Relaxed surfaces of La5SbTe4 (I4/m)

Miller indices refer to the conventional cell with roughly a = 10.2 Å, c = 6.5 Å. A slab's termination, or an adsorbate's site, needn't be the most stable one. Unless it was free, the lattice is the bulk crystal's, which may come from another functional.

A (310) slab (20 La, 4 Sb and 16 Te atoms), relaxed in r2SCAN+rVV10:
40
Lattice="6.4656 0 0 3.2328 16.2017 0 0 0 25.4494" pbc="T T F"
Te 6.466 0.01 7.669
Te 3.233 3.229 7.685
Sb 6.466 6.486 7.72
Te 3.233 9.741 7.717
Te 6.466 12.945 7.657
La 3.233 6.487 8.044
La 6.466 3.3 8.062
La 6.466 9.671 8.072
La 3.233 12.975 8.105
La 6.466 16.181 8.078
La 3.233 3.207 11.022
La 6.466 6.488 11.018
La 6.466 13.002 10.997
La 3.233 16.193 11.022
La 3.233 9.716 11.082
Sb 3.233 0.008 11.164
Te 6.466 3.242 11.193
Te 3.233 6.467 11.186
Te 6.466 9.735 11.197
Te 3.233 12.955 11.221
Te 6.466 12.968 14.229
Te 3.233 3.254 14.263
Te 6.466 6.479 14.257
Sb 3.233 9.713 14.286
Te 3.233 16.188 14.253
La 3.233 0.005 14.368
La 6.466 3.233 14.432
La 3.233 6.514 14.427
La 6.466 9.73 14.428
La 3.233 12.921 14.452
La 6.466 12.948 17.345
La 6.466 0.05 17.378
La 3.233 3.234 17.406
La 6.466 6.421 17.388
La 3.233 9.742 17.371
Sb 6.466 3.235 17.73
Te 6.466 16.182 17.732
Te 3.233 6.492 17.765
Te 6.466 9.711 17.781
Te 3.233 12.978 17.792

A (001) slab (20 La, 4 Sb and 16 Te atoms), relaxed in r2SCAN+rVV10:
40
Lattice="10.2469 0 0 0 10.2469 0 0 0 25.3384" pbc="T T F"
Te 7.167 1.011 7.63
Te 1.011 3.08 7.63
Te 9.236 7.167 7.63
Te 3.08 9.236 7.63
Sb 5.123 5.123 7.689
La 0 0 8.021
La 4.111 2.104 8.013
La 8.142 4.111 8.013
La 2.104 6.136 8.013
La 6.136 8.142 8.013
La 7.212 1.025 10.971
La 1.025 3.035 10.971
La 5.123 5.123 11.016
La 9.222 7.212 10.971
La 3.035 9.222 10.971
Sb 0 0 11.112
Te 4.111 2.036 11.136
Te 8.21 4.111 11.136
Te 2.036 6.136 11.136
Te 6.136 8.21 11.136
Te 7.16 1.012 14.203
Te 1.012 3.087 14.203
Sb 5.123 5.123 14.227
Te 9.235 7.16 14.203
Te 3.087 9.235 14.203
La 0 0 14.322
La 4.098 2.089 14.368
La 8.158 4.098 14.368
La 2.089 6.148 14.368
La 6.148 8.158 14.368
La 7.228 1.013 17.325
La 1.013 3.019 17.325
La 5.123 5.123 17.318
La 9.234 7.228 17.325
La 3.019 9.234 17.325
Sb 0 0 17.65
Te 4.112 2.043 17.709
Te 8.204 4.112 17.709
Te 2.043 6.135 17.709
Te 6.135 8.204 17.709

A (100) slab (15 La, 3 Sb and 12 Te atoms), relaxed in r2SCAN+rVV10 with the first 10 atoms held:
30
Lattice="6.4656 0 0 0 10.2469 0 0 0 29.9924" pbc="T T F"
Te 3.233 4.113 12.943
La 0 4.103 12.999
La 3.233 1.021 13.934
Te 0 1.01 13.99
La 0 8.152 15.007
Te 3.233 8.208 15.018
Sb 0 5.123 16.028
La 3.233 5.123 16.028
Te 3.233 2.039 17.038
La 0 2.095 17.049
Te 0 9.164 7.699
La 3.233 9.011 8.107
Te 3.233 5.994 8.688
La 0 6.212 9.071
Te 0 3.06 9.772
La 3.233 3.101 10.022
La 0 10.241 10.84
Sb 3.233 0.034 10.914
La 3.233 7.197 11.832
Te 0 7.19 12.001
Te 0 9.215 18.015
La 3.233 9.238 18.178
La 0 6.138 19.119
Te 3.233 6.113 19.088
La 3.233 2.976 20.003
Te 0 3.101 20.241
La 0 10.207 20.977
Sb 3.233 0.116 21.3
La 3.233 7.396 21.931
Te 0 7.21 22.27
